Relaxed surfaces of AlYCaO4 (I4mm)

Miller indices refer to the conventional cell with roughly a = 3.6 Å, c = 11.9 Å. A slab's termination, or an adsorbate's site, needn't be the most stable one. Unless it was free, the lattice is the bulk crystal's, which may come from another functional.

A (100) slab (6 Al, 6 Ca, 24 O and 6 Y atoms), relaxed in r2SCAN:
42
Lattice="3.6392 0 0 0 11.8024 0 0 0 24.398" pbc="T T F"
O 1.82 5.625 7.459
O 1.82 11.793 7.488
Al 0 0.172 7.666
O 0 2.053 7.772
Ca 0 7.593 7.804
Y 0 4.17 7.874
O 0 9.78 7.919
Y 1.82 10.136 9.231
O 1.82 7.819 9.297
Ca 1.82 1.674 9.444
O 0 5.834 9.44
Al 1.82 5.915 9.448
O 0 0.011 9.46
O 1.82 3.932 9.483
Al 0 0.055 11.271
O 0 2.012 11.34
O 1.82 5.875 11.274
Ca 0 7.58 11.338
O 1.82 11.744 11.27
Y 0 4.217 11.427
O 0 9.822 11.373
O 1.82 3.921 13.026
Y 1.82 10.118 12.971
Ca 1.82 1.679 13.06
O 0 5.843 13.128
Al 1.82 5.956 13.127
O 1.82 7.913 13.058
O 0 11.776 13.124
O 1.82 5.912 14.938
O 0 9.833 14.915
Al 0 0.013 14.95
Ca 0 7.576 14.954
O 1.82 11.735 14.958
O 0 1.917 15.101
Y 0 4.234 15.167
O 1.82 3.879 16.479
Y 1.82 10.072 16.524
Ca 1.82 1.691 16.594
O 1.82 7.954 16.626
Al 1.82 6.073 16.732
O 0 5.892 16.91
O 0 11.526 16.939

A (110) slab (4 Al, 4 Ca, 16 O and 4 Y atoms), relaxed in r2SCAN with the first 12 atoms held:
28
Lattice="5.1466 0 0 -2.5733 5.9012 0 0 0 25.5932" pbc="T T F"
Al 2.573 0.056 11.51
Ca 0 1.683 11.51
O 2.573 1.996 11.51
O 0 3.916 11.51
Y 2.573 4.224 11.51
O -1.287 5.829 12.797
O 1.287 5.829 12.797
Al 0 0.056 14.083
Ca 2.573 1.683 14.083
O 0 1.996 14.083
O 2.573 3.916 14.083
Y 0 4.224 14.083
O -0.934 5.726 7.878
Al 0.176 0.007 8.935
Ca 2.563 1.695 8.891
O -0.068 1.89 8.878
O 2.398 3.981 9.017
Y 0.003 4.159 9.036
O 1.189 5.884 10.061
O -1.378 5.816 10.373
O 1.195 5.816 15.22
O -1.385 5.884 15.533
O -0.176 3.981 16.576
Y 2.576 4.159 16.558
Al 2.749 0.007 16.659
Ca -0.01 1.695 16.702
O 2.505 1.89 16.715
O 1.639 5.726 17.715

A (100) slab (9 Al, 9 Ca, 36 O and 9 Y atoms), relaxed in r2SCAN with the first 21 atoms held:
63
Lattice="3.6392 0 0 0 11.8024 0 0 0 29.8568" pbc="T T F"
Ca 1.82 1.683 13.109
O 1.82 3.916 13.109
O 0 5.829 13.109
Al 1.82 5.958 13.109
O 1.82 7.898 13.109
Y 1.82 10.125 13.109
O 0 11.73 13.109
Al 0 0.056 14.928
O 0 1.996 14.928
Y 0 4.224 14.928
O 1.82 5.829 14.928
Ca 0 7.584 14.928
O 0 9.817 14.928
O 1.82 11.73 14.928
Ca 1.82 1.683 16.748
O 1.82 3.916 16.748
O 0 5.829 16.748
Al 1.82 5.958 16.748
O 1.82 7.898 16.748
Y 1.82 10.125 16.748
O 0 11.73 16.748
O 1.82 5.582 7.463
O 1.82 11.774 7.515
Al 0 0.135 7.688
O 0 2.038 7.776
Ca 0 7.609 7.82
Y 0 4.145 7.86
O 0 9.778 7.954
O 1.82 7.792 9.308
Y 1.82 10.134 9.302
O 0 5.81 9.438
Al 1.82 5.899 9.438
O 0 0.012 9.48
Ca 1.82 1.646 9.468
O 1.82 3.916 9.517
Al 0 0.016 11.291
O 0 2.024 11.347
O 1.82 5.85 11.276
Ca 0 7.596 11.326
O 0 9.798 11.332
O 1.82 11.73 11.286
Y 0 4.2 11.358
O 0 2.024 18.51
Y 0 4.2 18.498
Ca 0 7.596 18.531
O 0 9.798 18.525
Al 0 0.016 18.566
O 1.82 5.85 18.581
O 1.82 11.73 18.571
O 1.82 3.916 20.34
O 0 0.012 20.376
Ca 1.82 1.646 20.389
O 0 5.81 20.419
Al 1.82 5.899 20.418
O 1.82 7.792 20.549
Y 1.82 10.134 20.554
O 0 9.778 21.902
Y 0 4.145 21.997
Ca 0 7.609 22.037
O 0 2.038 22.081
Al 0 0.135 22.169
O 1.82 11.774 22.342
O 1.82 5.582 22.393
